Relaxed surfaces of TlScTe2 (R-3m)

Miller indices refer to the conventional cell with roughly a = 4.2 Å, c = 24.0 Å. A slab's termination, or an adsorbate's site, needn't be the most stable one. Unless it was free, the lattice is the bulk crystal's, which may come from another functional.

A (0001) slab (4 Sc, 8 Te and 4 Tl atoms), relaxed in r2SCAN+rVV10:
16
Lattice="4.2261 0 0 0 7.3198 0 0 0 30.9909" pbc="T T F"
Tl 0 0.038 7.821
Te 0 2.484 9.807
Te 2.113 6.065 9.821
Sc 2.113 1.237 11.413
Sc 0 4.863 11.521
Te 0 0.006 13.093
Te 2.113 3.652 13.134
Tl 2.113 6.124 15.433
Tl 0 2.415 15.558
Te 2.113 1.214 17.898
Te 0 4.887 17.857
Sc 2.113 3.677 19.47
Sc 0 7.303 19.578
Te 0 2.475 21.17
Te 2.113 6.056 21.184
Tl 2.113 1.182 23.17

A (0001) slab (2 Sc, 4 Te and 2 Tl atoms), relaxed in r2SCAN+rVV10 with the first 3 atoms held:
8
Lattice="4.2261 0 0 -2.1131 3.6599 0 0 0 28.6142" pbc="T T F"
Sc 2.113 1.22 11.473
Te 0 0 13.119
Tl 0 2.44 15.495
Tl 0 0 7.552
Te 0 2.44 9.741
Te 2.113 1.22 17.615
Sc 0 0 19.378
Te 0 2.44 20.891

A (10-14) slab (5 Sc, 10 Te and 5 Tl atoms), relaxed in r2SCAN+rVV10:
20
Lattice="4.2261 0 0 0 9.4097 0 0 0 27.7961" pbc="T T F"
Te 0 6.4 7.413
Tl 2.113 3.675 7.576
Te 0 0.943 7.761
Sc 2.113 8.319 7.925
Tl 0 5.719 10.648
Sc 0 1.008 10.719
Te 2.113 8.339 10.709
Te 2.113 3.027 10.902
Te 0 0.792 13.656
Sc 2.113 2.807 13.898
Tl 2.113 7.512 13.898
Te 0 4.822 14.14
Te 2.113 2.586 16.894
Sc 0 4.606 17.077
Te 2.113 6.685 17.087
Tl 0 9.305 17.148
Sc 2.113 6.704 19.871
Te 0 4.671 20.035
Tl 2.113 1.939 20.22
Te 0 8.623 20.383

A (10-17) slab (12 Sc, 24 Te and 12 Tl atoms), relaxed in r2SCAN+rVV10:
48
Lattice="8.4522 0 0 -2.1131 11.7327 0 0 0 29.9582" pbc="T T F"
Tl 6.336 11.377 7.666
Te 0.01 9.1 8.346
Te 4.218 9.094 8.344
Te 0 5.195 8.977
Te 4.227 5.2 8.986
Sc 2.109 7.164 9.014
Sc 6.344 7.208 9.022
Tl 2.135 2.737 9.903
Tl 6.317 2.72 9.961
Te 4.226 0.148 10.808
Te 0 0.161 10.851
Sc 0.015 9.915 11.201
Sc 4.212 9.913 11.196
Te 2.113 7.877 11.704
Te 6.34 7.898 11.715
Tl -0.008 5.328 12.342
Tl 4.235 5.336 12.354
Te 2.11 2.809 13.324
Te 6.343 2.811 13.351
Sc 4.232 0.78 13.68
Sc -0.006 0.793 13.756
Te -0.001 10.519 14.077
Te 4.227 10.514 14.076
Tl 2.107 7.988 14.978
Tl 6.345 7.995 14.98
Te 0.001 5.464 15.881
Te 4.225 5.469 15.882
Sc 2.119 3.457 16.202
Sc 6.333 3.47 16.279
Te 0.004 1.441 16.634
Te 4.223 1.44 16.607
Tl 4.218 10.647 17.604
Tl 0.008 10.655 17.616
Te 2.112 8.085 18.244
Te 6.339 8.107 18.254
Sc -0.015 6.069 18.757
Sc 4.24 6.07 18.762
Te 2.113 4.089 19.107
Te 6.339 4.102 19.15
Tl 4.248 1.53 19.998
Tl -0.022 1.514 20.055
Sc 2.108 8.775 20.936
Sc 6.343 8.82 20.944
Te 0 10.789 20.981
Te 4.225 10.784 20.972
Te -0.01 6.883 21.612
Te 4.234 6.889 21.614
Tl 2.116 4.607 22.292
